Relaxed structures: Immm K2PtS2(011) on P63mc ZnO(11-20)

3 cells of K2PtS2(011) on 2 of ZnO(11-20), with [3-11] along [1-101]; the film is strained by −3.9% and −4.2% in the plane and +3.8% along its normal. The learned potential PET-MAD placed the film on the substrate, for up to three pairs of terminations. DFT then relaxed up to 6 Å on each side of the interface, with the rest of the substrate held and the rest of the film rigid, and the same atoms of each slab alone.

The interface (24 K, 56 O, 12 Pt, 24 S and 56 Zn atoms), relaxed in r2SCAN+rVV10:
172
Lattice="5.2019 5.5981 0 -5.2019 5.5981 0 0 0 57.6" pbc="T T F"
O 0.642 4.628 6.863
O -1.96 6.578 6.861
O 3.242 6.578 6.861
O 0.642 10.227 6.863
Zn -0.137 0.711 7.106
Zn -2.737 4.895 7.109
Zn 2.465 4.895 7.109
Zn -0.137 6.309 7.106
Zn 0 3.692 8.43
Zn -2.601 7.509 8.431
Zn 2.601 7.509 8.431
Zn 0 9.29 8.43
O 0.631 1.843 8.482
O -1.97 3.761 8.481
O 3.232 3.761 8.481
O 0.631 7.442 8.482
Zn -0.009 0.916 10.112
Zn -2.609 4.683 10.114
O 0.618 4.651 10.079
Zn 2.592 4.683 10.114
O -1.984 6.548 10.079
Zn -0.009 6.514 10.112
O 3.218 6.548 10.079
O 0.618 10.249 10.079
O 0.627 1.866 11.701
O -1.973 3.732 11.701
Zn 0.002 3.732 11.701
O 3.228 3.732 11.701
Zn -2.599 7.464 11.701
O 0.627 7.464 11.701
Zn 2.603 7.464 11.701
Zn 0.002 9.33 11.701
Zn 0.002 0.933 13.317
Zn -2.599 4.665 13.317
O 0.627 4.665 13.317
Zn 2.603 4.665 13.317
O -1.974 6.531 13.317
Zn 0.002 6.531 13.317
O 3.228 6.531 13.317
O 0.627 10.263 13.317
O 0.627 1.866 14.933
O -1.973 3.732 14.933
Zn 0.002 3.732 14.933
O 3.228 3.732 14.933
Zn -2.599 7.464 14.933
O 0.627 7.464 14.933
Zn 2.603 7.464 14.933
Zn 0.002 9.33 14.933
Zn 0.002 0.933 16.549
Zn -2.599 4.665 16.549
O 0.627 4.665 16.549
Zn 2.603 4.665 16.549
O -1.974 6.531 16.549
Zn 0.002 6.531 16.549
O 3.228 6.531 16.549
O 0.627 10.263 16.549
O 0.627 1.866 18.165
O -1.973 3.732 18.165
Zn 0.002 3.732 18.165
O 3.228 3.732 18.165
Zn -2.599 7.464 18.165
O 0.627 7.464 18.165
Zn 2.603 7.464 18.165
Zn 0.002 9.33 18.165
Zn 0.002 0.933 19.781
Zn -2.599 4.665 19.781
O 0.627 4.665 19.781
Zn 2.603 4.665 19.781
O -1.974 6.531 19.781
Zn 0.002 6.531 19.781
O 3.228 6.531 19.781
O 0.627 10.263 19.781
O 0.627 1.866 21.398
O -1.973 3.732 21.398
Zn 0.002 3.732 21.398
O 3.228 3.732 21.398
Zn -2.599 7.464 21.398
O 0.627 7.464 21.398
Zn 2.603 7.464 21.398
Zn 0.002 9.33 21.398
Zn -0.008 0.914 22.993
Zn -2.605 4.681 23.004
O 0.639 4.668 22.982
Zn 2.615 4.687 23.008
O -1.986 6.55 23.036
Zn -0.012 6.524 22.994
O 3.221 6.559 23.032
O 0.623 10.248 23.02
Zn -0.003 3.678 24.531
O 0.639 1.819 24.603
O -1.976 3.781 24.63
O 3.24 3.763 24.615
O 0.621 7.425 24.601
Zn 0.008 9.283 24.625
Zn -2.587 7.497 24.674
Zn 2.592 7.5 24.67
Zn -0.006 0.757 26.158
O 0.684 4.591 26.15
Zn -2.651 4.794 26.223
Zn 2.659 4.756 26.232
Zn -0.007 6.423 26.195
O 3.26 6.623 26.291
O 0.605 10.103 26.323
O -1.981 6.661 26.371
Zn -0.178 3.386 27.372
O 0.566 1.723 27.721
O 0.849 7.201 27.725
Zn -0.14 8.797 27.733
O -1.907 3.939 27.767
O 3.293 3.874 27.837
Zn 2.668 7.715 27.935
Zn -2.802 7.772 27.913
K 1.651 5.223 29.603
K -0.004 11.108 29.665
K -1.681 5.293 29.924
S -0.095 8.02 30.331
S -1.871 2.063 30.355
S 1.847 2.172 30.413
Pt -0.036 3.068 31.519
Pt 1.687 8.771 31.606
Pt -1.759 8.841 31.695
S -1.715 3.982 32.868
S 1.585 4.042 32.893
S 0.017 9.751 32.922
K 3.393 6.531 33.385
K -3.46 6.584 33.43
K -0.047 6.627 33.401
K -3.506 3.834 35.647
K -0.038 3.834 35.647
K 3.429 3.834 35.647
S -0.038 0.755 36.147
S -1.771 6.353 36.147
S 1.696 6.353 36.147
Pt -3.505 7.247 37.442
Pt -0.037 7.247 37.442
Pt 3.431 7.247 37.442
S -0.037 2.543 38.735
S -1.771 8.142 38.735
S 1.697 8.142 38.735
K -1.771 5.063 39.237
K 1.697 5.063 39.237
K -0.037 10.661 39.237
K -1.772 2.323 41.486
K 1.695 2.323 41.486
K -0.038 7.921 41.486
S -3.505 4.842 41.985
S -0.037 4.842 41.985
S 3.43 4.842 41.985
Pt -0.037 0.138 43.281
Pt -1.771 5.736 43.281
Pt 1.697 5.736 43.281
S -3.505 6.631 44.574
S -0.037 6.631 44.574
S 3.431 6.631 44.574
K -0.037 3.552 45.076
K -1.771 9.15 45.076
K 1.697 9.15 45.076
K -0.039 0.787 47.272
K -1.773 6.385 47.272
K 1.695 6.386 47.272
S -1.774 3.313 47.789
S 1.694 3.313 47.789
S -0.04 8.911 47.789
Pt -3.508 4.219 49.08
Pt -0.04 4.219 49.08
Pt 3.428 4.219 49.08
S -1.772 5.069 50.394
S 1.696 5.069 50.394
S -0.038 10.667 50.394
K -1.766 1.96 50.783
K 1.702 1.96 50.783
K -0.032 7.558 50.783

The strained slab of Immm K2PtS2(011) alone (24 K, 12 Pt and 24 S atoms), relaxed in r2SCAN+rVV10:
60
Lattice="5.2019 5.5981 0 -5.2019 5.5981 0 0 0 34.56" pbc="T T F"
K -1.787 5.386 6.859
K 1.681 5.386 6.859
K -0.053 10.984 6.859
S -1.787 2.289 7.197
S 1.681 2.289 7.197
S -0.053 7.887 7.197
Pt -0.053 3.136 8.525
Pt -1.787 8.734 8.525
Pt 1.681 8.734 8.525
S -1.787 4.033 9.835
S 1.681 4.033 9.835
S -0.053 9.631 9.835
K -3.519 6.571 10.354
K -0.051 6.571 10.354
K 3.417 6.571 10.354
K -3.519 3.807 12.568
K -0.051 3.807 12.568
K 3.417 3.807 12.568
S -0.05 0.728 13.068
S -1.784 6.326 13.068
S 1.684 6.326 13.068
Pt -3.518 7.22 14.364
Pt -0.05 7.22 14.364
Pt 3.418 7.22 14.364
S -0.05 2.517 15.657
S -1.784 8.115 15.657
S 1.684 8.115 15.657
K -1.784 5.036 16.158
K 1.684 5.036 16.158
K -0.05 10.634 16.158
K -1.785 2.297 18.407
K 1.683 2.297 18.407
K -0.051 7.895 18.407
S -3.518 4.815 18.907
S -0.05 4.815 18.907
S 3.418 4.815 18.907
Pt -0.05 0.111 20.203
Pt -1.784 5.709 20.203
Pt 1.684 5.71 20.203
S -3.518 6.604 21.495
S -0.05 6.604 21.495
S 3.418 6.604 21.495
K -0.05 3.525 21.997
K -1.784 9.124 21.997
K 1.684 9.124 21.997
K -0.052 0.761 24.194
K -1.786 6.359 24.194
K 1.682 6.359 24.194
S -1.787 3.287 24.711
S 1.681 3.287 24.711
S -0.053 8.885 24.711
Pt -3.521 4.192 26.001
Pt -0.053 4.192 26.001
Pt 3.415 4.192 26.001
S -1.785 5.042 27.315
S 1.683 5.042 27.315
S -0.051 10.64 27.315
K -1.779 1.933 27.705
K 1.689 1.933 27.705
K -0.045 7.531 27.705
